Relaxed structures from a DFT study of the etch step *RuO2 + *F → RuO2F(g) (the Ru is an adatom, and takes F from the terrace) on Ru(0001) with 1.0 F per nm² on its terrace

They can include metastable forms and reference structures, such as a clean host or a free molecule. Learned potentials proposed many of the starting structures, and made any amorphous part.

A slab (1 F, 2 O and 65 Ru atoms), relaxed in r2SCAN+rVV10 with the first 32 atoms held:
68
Lattice="10.788 0 0 -5.394 9.3427 0 0 0 20" pbc="T T F"
Ru 0 1.557 6
Ru 2.697 1.557 6
Ru 5.394 1.557 6
Ru 8.091 1.557 6
Ru -1.348 3.893 6
Ru 1.349 3.893 6
Ru 4.046 3.893 6
Ru 6.743 3.893 6
Ru -2.697 6.229 6
Ru 0 6.229 6
Ru 2.697 6.229 6
Ru 5.394 6.229 6
Ru -4.045 8.564 6
Ru -1.348 8.564 6
Ru 1.349 8.564 6
Ru 4.046 8.564 6
Ru 1.349 0.779 8.126
Ru 4.045 0.779 8.126
Ru 6.743 0.779 8.126
Ru 9.44 0.779 8.126
Ru 0 3.114 8.126
Ru 2.697 3.114 8.126
Ru 5.394 3.114 8.126
Ru 8.091 3.114 8.126
Ru -1.348 5.45 8.126
Ru 1.349 5.45 8.126
Ru 4.046 5.45 8.126
Ru 6.743 5.45 8.126
Ru -2.697 7.786 8.126
Ru 0 7.786 8.126
Ru 2.697 7.786 8.126
Ru 5.394 7.786 8.126
Ru -1.347 3.884 10.223
Ru 1.32 3.911 10.214
Ru 6.762 3.909 10.197
Ru -2.69 6.242 10.246
Ru 2.708 1.546 10.264
Ru 5.38 1.54 10.256
Ru -0.006 1.556 10.252
Ru 8.084 1.552 10.267
Ru 4.044 3.896 10.255
Ru -0.006 6.233 10.273
Ru 2.711 6.218 10.265
Ru 5.367 6.224 10.285
Ru -4.047 8.553 10.259
Ru -1.35 8.573 10.258
Ru 1.341 8.559 10.262
Ru 4.046 8.557 10.26
Ru 6.771 0.746 12.309
Ru 1.306 0.752 12.306
Ru 9.439 0.762 12.299
Ru 0.031 3.102 12.286
Ru 2.491 3.064 12.306
Ru 5.564 3.059 12.282
Ru 8.07 3.133 12.291
Ru -1.366 5.417 12.301
Ru 1.324 5.472 12.297
Ru 6.786 5.465 12.281
Ru -2.703 7.823 12.295
Ru 0.01 7.797 12.302
Ru 2.699 7.773 12.306
Ru 5.375 7.792 12.31
Ru 4.035 0.771 12.517
Ru 4.035 5.474 12.477
F -2.68 4.693 13.941
Ru 4.056 3.169 14.068
O 4.054 1.336 14.399
O 4.062 4.994 14.389

A slab (1 F, 2 O and 65 Ru atoms), relaxed in r2SCAN+rVV10 with the first 32 atoms held:
68
Lattice="10.788 0 0 -5.394 9.3427 0 0 0 20" pbc="T T F"
Ru 0 1.557 6
Ru 2.697 1.557 6
Ru 5.394 1.557 6
Ru 8.091 1.557 6
Ru -1.348 3.893 6
Ru 1.349 3.893 6
Ru 4.046 3.893 6
Ru 6.743 3.893 6
Ru -2.697 6.229 6
Ru 0 6.229 6
Ru 2.697 6.229 6
Ru 5.394 6.229 6
Ru -4.045 8.564 6
Ru -1.348 8.564 6
Ru 1.349 8.564 6
Ru 4.046 8.564 6
Ru 1.349 0.779 8.126
Ru 4.045 0.779 8.126
Ru 6.743 0.779 8.126
Ru 9.44 0.779 8.126
Ru 0 3.114 8.126
Ru 2.697 3.114 8.126
Ru 5.394 3.114 8.126
Ru 8.091 3.114 8.126
Ru -1.348 5.45 8.126
Ru 1.349 5.45 8.126
Ru 4.046 5.45 8.126
Ru 6.743 5.45 8.126
Ru -2.697 7.786 8.126
Ru 0 7.786 8.126
Ru 2.697 7.786 8.126
Ru 5.394 7.786 8.126
Ru -2.696 6.22 10.223
Ru -0.028 6.247 10.215
Ru 5.413 6.244 10.197
Ru -4.039 8.578 10.246
Ru -0.002 1.546 10.259
Ru 2.695 1.566 10.258
Ru 5.387 1.552 10.262
Ru 8.092 1.551 10.26
Ru -1.355 3.892 10.252
Ru 1.36 3.882 10.264
Ru 4.031 3.875 10.256
Ru 6.735 3.888 10.267
Ru 2.695 6.232 10.255
Ru -1.355 8.569 10.273
Ru 1.363 8.553 10.265
Ru 4.018 8.56 10.286
Ru 1.343 0.816 12.295
Ru 4.055 0.79 12.302
Ru 6.744 0.767 12.307
Ru 9.42 0.786 12.311
Ru -0.042 3.087 12.306
Ru 5.423 3.082 12.309
Ru 8.09 3.098 12.299
Ru -1.318 5.438 12.285
Ru 1.142 5.4 12.306
Ru 4.215 5.396 12.281
Ru 6.721 5.47 12.291
Ru -2.715 7.752 12.301
Ru -0.025 7.809 12.297
Ru 5.438 7.8 12.28
Ru 2.686 3.108 12.517
Ru 2.687 7.808 12.476
F -4.027 7.026 13.942
Ru 2.708 5.511 14.067
O 2.706 3.677 14.397
O 2.714 7.335 14.391

A slab (1 F, 2 O and 65 Ru atoms), relaxed in r2SCAN+rVV10 with the first 32 atoms held:
68
Lattice="10.788 0 0 -5.394 9.3427 0 0 0 20" pbc="T T F"
Ru 0 1.557 6
Ru 2.697 1.557 6
Ru 5.394 1.557 6
Ru 8.091 1.557 6
Ru -1.348 3.893 6
Ru 1.349 3.893 6
Ru 4.046 3.893 6
Ru 6.743 3.893 6
Ru -2.697 6.229 6
Ru 0 6.229 6
Ru 2.697 6.229 6
Ru 5.394 6.229 6
Ru -4.045 8.564 6
Ru -1.348 8.564 6
Ru 1.349 8.564 6
Ru 4.046 8.564 6
Ru 1.349 0.779 8.126
Ru 4.045 0.779 8.126
Ru 6.743 0.779 8.126
Ru 9.44 0.779 8.126
Ru 0 3.114 8.126
Ru 2.697 3.114 8.126
Ru 5.394 3.114 8.126
Ru 8.091 3.114 8.126
Ru -1.348 5.45 8.126
Ru 1.349 5.45 8.126
Ru 4.046 5.45 8.126
Ru 6.743 5.45 8.126
Ru -2.697 7.786 8.126
Ru 0 7.786 8.126
Ru 2.697 7.786 8.126
Ru 5.394 7.786 8.126
Ru 0.008 1.559 10.247
Ru 8.096 1.559 10.247
Ru -1.338 3.891 10.243
Ru 4.032 3.896 10.245
Ru -0.03 6.242 10.241
Ru 2.728 6.239 10.238
Ru 5.393 6.229 10.248
Ru -1.351 8.577 10.217
Ru 1.351 8.553 10.249
Ru 4.046 8.574 10.247
Ru 2.695 1.561 10.254
Ru 5.38 1.564 10.256
Ru 1.345 3.884 10.262
Ru 6.74 3.904 10.266
Ru -2.708 6.233 10.258
Ru -4.048 8.548 10.265
Ru 1.322 0.778 12.282
Ru 4.03 0.793 12.322
Ru 6.771 0.785 12.273
Ru 9.448 0.794 12.301
Ru 5.419 3.105 12.293
Ru 8.067 3.088 12.29
Ru 6.737 5.445 12.299
Ru 1.345 5.689 12.295
Ru -2.679 7.778 12.306
Ru -0.012 7.806 12.317
Ru 2.718 7.822 12.301
Ru 5.367 7.77 12.292
Ru 2.794 3.046 12.426
Ru -0.099 3.051 12.434
Ru -1.343 5.388 12.375
Ru 4.039 5.422 12.403
F -1.329 8.601 13.927
O -0.648 4.235 13.97
O 3.361 4.222 13.964
Ru 1.358 4.248 14.051

A slab (1 F, 2 O and 65 Ru atoms), relaxed in r2SCAN+rVV10 with the first 32 atoms held:
68
Lattice="10.788 0 0 -5.394 9.3427 0 0 0 22.5" pbc="T T F"
Ru 0 1.557 6
Ru 2.697 1.557 6
Ru 5.394 1.557 6
Ru 8.091 1.557 6
Ru -1.348 3.893 6
Ru 1.349 3.893 6
Ru 4.046 3.893 6
Ru 6.743 3.893 6
Ru -2.697 6.229 6
Ru 0 6.229 6
Ru 2.697 6.229 6
Ru 5.394 6.229 6
Ru -4.045 8.564 6
Ru -1.348 8.564 6
Ru 1.349 8.564 6
Ru 4.046 8.564 6
Ru 1.349 0.779 8.126
Ru 4.045 0.779 8.126
Ru 6.743 0.779 8.126
Ru 9.44 0.779 8.126
Ru 0 3.114 8.126
Ru 2.697 3.114 8.126
Ru 5.394 3.114 8.126
Ru 8.091 3.114 8.126
Ru -1.348 5.45 8.126
Ru 1.349 5.45 8.126
Ru 4.046 5.45 8.126
Ru 6.743 5.45 8.126
Ru -2.697 7.786 8.126
Ru 0 7.786 8.126
Ru 2.697 7.786 8.126
Ru 5.394 7.786 8.126
Ru 0.008 1.559 10.247
Ru 8.096 1.559 10.247
Ru -1.338 3.891 10.244
Ru 4.032 3.895 10.244
Ru -0.03 6.242 10.241
Ru 2.728 6.239 10.238
Ru 5.392 6.228 10.248
Ru -1.351 8.577 10.216
Ru 1.35 8.553 10.249
Ru 4.046 8.574 10.247
Ru 2.695 1.56 10.254
Ru 5.38 1.564 10.256
Ru 1.345 3.884 10.263
Ru 6.74 3.905 10.266
Ru -2.708 6.233 10.258
Ru -4.048 8.548 10.265
Ru 1.322 0.777 12.282
Ru 4.03 0.793 12.321
Ru 6.771 0.785 12.273
Ru 9.447 0.795 12.3
Ru 5.419 3.105 12.293
Ru 8.067 3.087 12.289
Ru 6.736 5.445 12.299
Ru 1.345 5.689 12.296
Ru -2.679 7.778 12.306
Ru -0.013 7.806 12.317
Ru 2.719 7.821 12.301
Ru 5.366 7.769 12.292
Ru 2.793 3.046 12.425
Ru -0.099 3.051 12.435
Ru -1.343 5.388 12.375
Ru 4.038 5.423 12.402
F -1.323 8.603 13.928
O -0.648 4.237 13.97
O 3.36 4.222 13.964
Ru 1.358 4.247 14.052

A molecule (1 F, 2 O and 1 Ru atoms, net moment 1 μB), relaxed in r2SCAN+rVV10:
4
pbc="F F F"
Ru 0.053 0.037 -0.053
O -0.609 0.765 -1.392
O 1.671 -0.024 0.322
F -1.115 -0.778 1.124

A slab (1 F, 2 O and 65 Ru atoms), relaxed in r2SCAN+rVV10 with the first 32 atoms held:
68
Lattice="10.788 0 0 -5.394 9.3427 0 0 0 22.5" pbc="T T F"
Ru 0 1.557 6
Ru 2.697 1.557 6
Ru 5.394 1.557 6
Ru 8.091 1.557 6
Ru -1.348 3.893 6
Ru 1.349 3.893 6
Ru 4.046 3.893 6
Ru 6.743 3.893 6
Ru -2.697 6.229 6
Ru 0 6.229 6
Ru 2.697 6.229 6
Ru 5.394 6.229 6
Ru -4.045 8.564 6
Ru -1.348 8.564 6
Ru 1.349 8.564 6
Ru 4.046 8.564 6
Ru 1.349 0.779 8.126
Ru 4.045 0.779 8.126
Ru 6.743 0.779 8.126
Ru 9.44 0.779 8.126
Ru 0 3.114 8.126
Ru 2.697 3.114 8.126
Ru 5.394 3.114 8.126
Ru 8.091 3.114 8.126
Ru -1.348 5.45 8.126
Ru 1.349 5.45 8.126
Ru 4.046 5.45 8.126
Ru 6.743 5.45 8.126
Ru -2.697 7.786 8.126
Ru 0 7.786 8.126
Ru 2.697 7.786 8.126
Ru 5.394 7.786 8.126
Ru 5.388 1.525 10.24
Ru 2.702 1.568 10.249
Ru 8.085 1.561 10.248
Ru 1.347 3.9 10.247
Ru 6.768 3.914 10.24
Ru -2.696 6.231 10.249
Ru 2.69 6.226 10.247
Ru 5.387 6.219 10.249
Ru -1.35 8.562 10.249
Ru 0.003 1.562 10.255
Ru -1.347 3.891 10.252
Ru 4.025 3.905 10.257
Ru -0.009 6.234 10.26
Ru -4.041 8.562 10.272
Ru 1.351 8.564 10.252
Ru 4.043 8.559 10.255
Ru 1.325 0.776 12.301
Ru 6.767 0.753 12.305
Ru 9.429 0.785 12.291
Ru 5.539 3.031 12.293
Ru 0.002 3.123 12.303
Ru 8.125 3.106 12.305
Ru -1.372 5.453 12.298
Ru 1.335 5.458 12.296
Ru -2.697 7.786 12.302
Ru -0.014 7.804 12.298
Ru 2.691 7.779 12.303
Ru 5.384 7.808 12.301
Ru 4.037 0.798 12.393
Ru 2.627 3.089 12.409
Ru 6.721 5.448 12.393
Ru 4.032 5.523 12.409
O 3.311 1.964 13.917
O 5.349 5.492 13.917
Ru 4.367 3.707 14.117
F 4.764 3.48 15.934

A slab (1 F, 2 O and 65 Ru atoms), relaxed in r2SCAN+rVV10 with the first 32 atoms held:
68
Lattice="10.788 0 0 -5.394 9.3427 0 0 0 22.5" pbc="T T F"
Ru 0 1.557 6
Ru 2.697 1.557 6
Ru 5.394 1.557 6
Ru 8.091 1.557 6
Ru -1.348 3.893 6
Ru 1.349 3.893 6
Ru 4.046 3.893 6
Ru 6.743 3.893 6
Ru -2.697 6.229 6
Ru 0 6.229 6
Ru 2.697 6.229 6
Ru 5.394 6.229 6
Ru -4.045 8.564 6
Ru -1.348 8.564 6
Ru 1.349 8.564 6
Ru 4.046 8.564 6
Ru 1.349 0.779 8.126
Ru 4.045 0.779 8.126
Ru 6.743 0.779 8.126
Ru 9.44 0.779 8.126
Ru 0 3.114 8.126
Ru 2.697 3.114 8.126
Ru 5.394 3.114 8.126
Ru 8.091 3.114 8.126
Ru -1.348 5.45 8.126
Ru 1.349 5.45 8.126
Ru 4.046 5.45 8.126
Ru 6.743 5.45 8.126
Ru -2.697 7.786 8.126
Ru 0 7.786 8.126
Ru 2.697 7.786 8.126
Ru 5.394 7.786 8.126
Ru 2.698 1.564 10.249
Ru 8.093 1.556 10.25
Ru -1.347 3.888 10.249
Ru 1.357 3.896 10.238
Ru -2.703 6.23 10.245
Ru -0.03 6.246 10.193
Ru 2.697 6.219 10.239
Ru 5.388 6.223 10.249
Ru -1.353 8.569 10.245
Ru 1.354 8.565 10.249
Ru -0.006 1.571 10.265
Ru 5.395 1.556 10.253
Ru 4.048 3.891 10.265
Ru 6.744 3.893 10.253
Ru -4.039 8.56 10.275
Ru 4.03 8.562 10.265
Ru 6.766 0.745 12.298
Ru 1.355 0.752 12.288
Ru 4.069 0.784 12.297
Ru 9.425 0.787 12.305
Ru 5.399 3.111 12.311
Ru 8.131 3.111 12.298
Ru 6.749 5.427 12.297
Ru -1.36 5.463 12.288
Ru 1.232 5.516 12.324
Ru -2.661 7.765 12.297
Ru -0.017 7.789 12.287
Ru 5.42 7.793 12.288
Ru 0.007 3.079 12.396
Ru 2.731 7.799 12.396
Ru 2.761 2.96 12.459
Ru 4.213 5.47 12.458
O 1.393 3.081 13.89
O 3.424 6.598 13.888
Ru 2.354 4.87 14.128
F 1.962 5.102 15.951

A slab (1 F, 2 O and 65 Ru atoms), relaxed in r2SCAN+rVV10 with the first 32 atoms held:
68
Lattice="10.788 0 0 -5.394 9.3427 0 0 0 22.5" pbc="T T F"
Ru 0 1.557 6
Ru 2.697 1.557 6
Ru 5.394 1.557 6
Ru 8.091 1.557 6
Ru -1.348 3.893 6
Ru 1.349 3.893 6
Ru 4.046 3.893 6
Ru 6.743 3.893 6
Ru -2.697 6.229 6
Ru 0 6.229 6
Ru 2.697 6.229 6
Ru 5.394 6.229 6
Ru -4.045 8.564 6
Ru -1.348 8.564 6
Ru 1.349 8.564 6
Ru 4.046 8.564 6
Ru 1.349 0.779 8.126
Ru 4.045 0.779 8.126
Ru 6.743 0.779 8.126
Ru 9.44 0.779 8.126
Ru 0 3.114 8.126
Ru 2.697 3.114 8.126
Ru 5.394 3.114 8.126
Ru 8.091 3.114 8.126
Ru -1.348 5.45 8.126
Ru 1.349 5.45 8.126
Ru 4.046 5.45 8.126
Ru 6.743 5.45 8.126
Ru -2.697 7.786 8.126
Ru 0 7.786 8.126
Ru 2.697 7.786 8.126
Ru 5.394 7.786 8.126
Ru 2.69 1.555 10.247
Ru 6.732 3.893 10.25
Ru -2.704 6.226 10.244
Ru -0.01 6.23 10.242
Ru 2.692 6.225 10.249
Ru 5.403 6.241 10.221
Ru -0.007 1.558 10.255
Ru 5.386 1.554 10.252
Ru 8.089 1.554 10.252
Ru -1.345 3.894 10.256
Ru 1.345 3.894 10.264
Ru 4.03 3.894 10.265
Ru -4.049 8.572 10.256
Ru -1.357 8.569 10.267
Ru 1.363 8.564 10.263
Ru 4.036 8.564 10.255
Ru 1.327 0.773 12.296
Ru 4.034 0.776 12.295
Ru 6.738 0.797 12.303
Ru 9.414 0.754 12.301
Ru -0.033 3.122 12.304
Ru 5.431 3.1 12.301
Ru 8.086 3.114 12.297
Ru -1.361 5.445 12.291
Ru 4.159 5.44 12.345
Ru 6.727 5.45 12.291
Ru -2.726 7.779 12.298
Ru -0.037 7.815 12.289
Ru 5.413 7.797 12.294
Ru 2.681 3.07 12.386
Ru 1.194 5.489 12.409
Ru 2.655 7.803 12.387
O 1.852 6.656 13.899
O 2.775 3.382 14.335
Ru 3.025 5.162 14.362
F 3.729 6.161 15.782
